Relaxed surfaces of Na2BeI4 (I-42m)

Miller indices refer to the conventional cell with roughly a = 7.5 Å, c = 11.3 Å. A slab's termination, or an adsorbate's site, needn't be the most stable one. Unless it was free, the lattice is the bulk crystal's, which may come from another functional.

A (101) slab (3 Be, 12 I and 6 Na atoms), relaxed in r2SCAN+rVV10 with the first 7 atoms held:
21
Lattice="7.3833 0 0 -3.6916 6.5394 0 0 0 30.85" pbc="T T F"
I 1.47 4.539 13.504
Na 3.692 2.515 13.901
I 2.221 0.067 14.918
Be 0 4.743 15.425
I -1.47 2.879 15.932
Na 0 0.431 16.949
I 1.47 4.947 17.346
I 4.062 1.454 7.545
Na 6.702 0.897 8.924
I 2.106 4.464 9.057
Be 3.28 2.41 9.565
I 1.738 0.95 10.784
Na -0.189 5.021 10.976
I 5.168 2.702 11.153
I 1.477 0.244 19.697
Na -0.189 4.465 19.874
I 5.429 1.996 20.066
Be 6.972 0.536 21.285
I 2.106 5.022 21.793
Na 3.01 2.049 21.926
I 0.37 1.492 23.305

A (110) slab (6 Be, 24 I and 12 Na atoms), relaxed in r2SCAN+rVV10 with the first 20 atoms held:
42
Lattice="7.5095 0 0 0.5007 15.0106 0 0 0 30.4823" pbc="T T F"
I 6.226 3.129 12.631
Be 3.88 3.753 12.631
I 3.335 6.118 12.631
I 6.476 10.634 12.631
Be 4.13 11.258 12.631
I 3.585 13.623 12.631
I 2.98 2.882 14.71
I 3.23 10.387 14.71
Na 3.755 0 15.241
Na 0.125 3.753 15.241
Na 4.005 7.505 15.241
Na 0.375 11.258 15.241
I 6.86 6.635 15.772
I 7.11 14.14 15.772
Be 0 0 17.852
I 6.964 2.365 17.852
I 2.596 6.881 17.852
Be 0.25 7.505 17.852
I 7.215 9.871 17.852
I 2.847 14.387 17.852
I 2.665 14.229 7.827
Be 0.511 14.613 8.432
I 6.494 1.681 8.483
I 6.572 12.839 8.884
I 7.43 7.198 9.426
Na 0.387 10.191 9.782
Na 4.168 0.08 10.054
Na 0.172 4.238 10.087
I 3.298 10.27 10.588
I 2.821 2.793 10.696
Na 5.219 7.955 11.201
Na 1.353 4.194 19.265
I 6.954 14.056 19.793
I 6.923 6.506 19.883
Na 3.802 0.487 20.391
Na 0.788 11.348 20.431
Na 4.017 6.435 20.711
I 3.547 3.445 21.065
I 2.686 9.085 21.586
Be 4.14 10.852 22.044
I 3.123 12.935 22.002
I 6.293 10.453 22.645

A (001) slab (3 Be, 12 I and 6 Na atoms), relaxed in r2SCAN+rVV10 with the first 9 atoms held:
21
Lattice="7.3833 0 0 0 7.3833 0 0 0 31.0134" pbc="T T F"
Na 3.692 0 12.808
Na 0 3.692 12.808
I 5.162 2.221 14.254
I 2.221 5.162 14.254
Be 3.692 3.692 15.507
I 2.221 2.221 16.759
I 5.162 5.162 16.759
Na 3.692 0 18.206
Na 0 3.692 18.206
I 5.774 1.248 8.613
I 1.61 6.135 8.613
Na 0 3.692 9.061
Be 0 0 9.838
I 1.378 1.542 11.257
I 6.006 5.841 11.257
I 6.006 1.542 19.757
I 1.378 5.841 19.757
Be 0 0 21.175
Na 0 3.692 21.953
I 1.61 1.248 22.4
I 5.774 6.135 22.4

A (213) slab (5 Be, 20 I and 10 Na atoms), relaxed in r2SCAN+rVV10 with the first 14 atoms held:
35
Lattice="7.5095 0 0 3.6296 16.1056 0 0 0 28.1832" pbc="T T F"
Na 4.005 0.79 11.782
I 6.86 6.586 12.276
Na 4.005 5.867 12.999
I 2.596 8.551 13
I 6.86 10.63 13.245
I 3.335 13.806 13.475
Be 7.76 8.405 13.607
Na 4.005 10.944 14.215
I 3.23 0.635 14.709
I 6.476 2.599 15.433
Na 4.005 16.021 15.432
I 3.23 4.679 15.678
I 7.215 7.854 15.907
Be 4.13 2.454 16.04
I 2.585 5.392 7.629
I 2.909 1.346 8.04
I 6.058 3.653 8.178
Na 7.375 0.903 8.467
Be 3.673 3.552 8.62
I 10.207 13.947 9.439
Na 8.159 5.034 9.892
I 6.256 14.382 10.891
I 3.236 3.684 11.141
Be 3.933 14.839 11.303
I 7.264 1.06 11.603
Na 8.57 12.558 11.618
I 6.306 13.141 16.163
Na 7.876 4.964 16.519
I 3.287 10.773 17.241
Na 7.633 10.674 17.477
Be 4.645 12.707 17.911
I 10.773 14.685 18.178
I 3.77 1.857 18.345
Na 7.576 14.876 18.419
I 6.031 12.235 19.836

A (102) slab (5 Be, 20 I and 10 Na atoms), relaxed in r2SCAN+rVV10 with the first 17 atoms held:
35
Lattice="7.3833 0 0 0 18.2919 0 0 0 27.2927" pbc="T T F"
Na 3.692 7.964 11.468
Be 3.692 12.537 11.468
Na 3.692 17.11 11.468
I 2.221 14.463 11.611
I 1.47 0.859 11.767
I 5.162 12.089 13.346
I 5.913 16.777 13.503
Be 0 0.411 13.646
Na 0 4.984 13.646
Na 0 14.13 13.646
I 5.913 2.337 13.79
I 5.162 7.025 13.946
I 1.47 18.255 15.525
I 2.221 4.651 15.682
Na 3.692 2.004 15.825
Be 3.692 6.577 15.825
Na 3.692 11.15 15.825
I 0.505 5.338 7.524
I 5.687 8.259 9.192
Be 6.759 6.115 9.441
I 4.977 12.848 9.497
Na 0.898 3.454 9.875
I 5.266 4.452 10.359
Na 6.724 10.724 10.631
I 1.194 6.294 11.267
I 2.198 10.597 11.517
I 2.198 8.517 15.775
I 1.194 12.82 16.025
Na 6.724 8.39 16.662
I 5.266 14.662 16.933
Na 0.898 15.66 17.418
I 4.977 6.266 17.795
Be 6.759 12.999 17.852
I 5.687 10.855 18.1
I 0.505 13.776 19.769

A (112) slab (4 Be, 16 I and 8 Na atoms), relaxed in r2SCAN+rVV10 with the first 10 atoms held:
28
Lattice="7.5095 0 0 0 10.4415 0 0 0 29.3141" pbc="T T F"
Be 0.25 0 12.033
Na 4.005 2.61 12.033
Na 4.005 7.831 12.033
I 7.215 0 14.399
I 3.23 3.141 14.915
I 3.23 7.3 14.915
I 6.476 5.221 15.162
Na 0.375 2.61 15.786
Be 4.13 5.221 15.786
Na 0.375 7.831 15.786
I 3.515 3.172 7.176
I 3.515 7.27 7.176
Be 4.184 5.221 8.17
I 6.61 5.221 8.294
Na 1.086 3.039 8.854
Na 1.086 7.402 8.854
I 3.131 5.221 10.552
I 6.838 2.033 11.126
I 6.838 8.408 11.126
I 2.601 0 11.378
I 3.575 5.221 18.206
I 6.605 2.046 18.399
I 6.605 8.396 18.399
Be 7.046 0 19.635
Na 3.882 2.279 19.664
Na 3.882 8.162 19.664
I 1.884 0 20.219
I 5.602 0 21.537

A (103) slab (4 Be, 16 I and 8 Na atoms), relaxed in r2SCAN+rVV10 with the first 10 atoms held:
28
Lattice="7.3833 0 0 -3.6916 12.3203 0 0 0 27.4537" pbc="T T F"
I 2.221 3.813 11.628
Be 3.692 5.683 12.109
I 2.221 7.554 12.591
Na 3.692 10.184 12.918
I 1.47 12.14 13.574
I 5.162 4.91 13.88
Na 0 6.866 14.536
I -1.47 9.496 14.863
Be 0 11.367 15.344
I 2.221 0.917 15.826
I 0.909 6.658 7.262
Na 3.244 7.923 8.421
I 1.675 10.521 9.311
I 6.181 2.06 9.439
Na 0.316 4.884 9.474
Be 3.167 12.194 9.741
I 5.13 6.428 10.326
I -2.149 11.565 10.579
Na 3.804 1.264 11.242
Na 3.804 3.465 16.212
I 1.543 5.485 16.875
I 1.439 10.622 17.127
Be -0.525 4.856 17.713
I 6.181 2.67 18.014
Na -3.376 12.166 17.98
I 5.367 6.529 18.143
Na -0.448 9.127 19.033
I -2.783 10.392 20.192

A (101) slab (4 Be, 16 I and 8 Na atoms), relaxed in r2SCAN+rVV10 with the first 10 atoms held:
28
Lattice="7.3833 0 0 -3.6916 6.5394 0 0 0 36.9443" pbc="T T F"
I 2.221 0.067 14.918
Be 0 4.743 15.425
I -1.47 2.879 15.932
Na 0 0.431 16.949
I 1.47 4.947 17.346
I 1.47 0.371 19.599
Na 0 4.887 19.996
I 5.913 2.439 21.013
Be 0 0.575 21.519
I 2.221 5.25 22.026
I 4.212 1.501 7.5
Na -0.522 0.958 8.885
I 2.27 4.524 9.017
Be 3.444 2.469 9.52
I 1.902 1.018 10.758
Na -0.033 5.084 10.926
I 5.333 2.763 11.096
I 1.487 4.541 13.51
Na 3.745 2.458 13.763
Na 3.745 2.86 23.181
I 1.487 0.776 23.434
I 5.333 2.555 25.848
Na -0.033 0.234 26.018
I 1.902 4.3 26.187
Be 3.444 2.849 27.425
I 2.27 0.793 27.927
Na -0.522 4.36 28.059
I 4.212 3.817 29.444
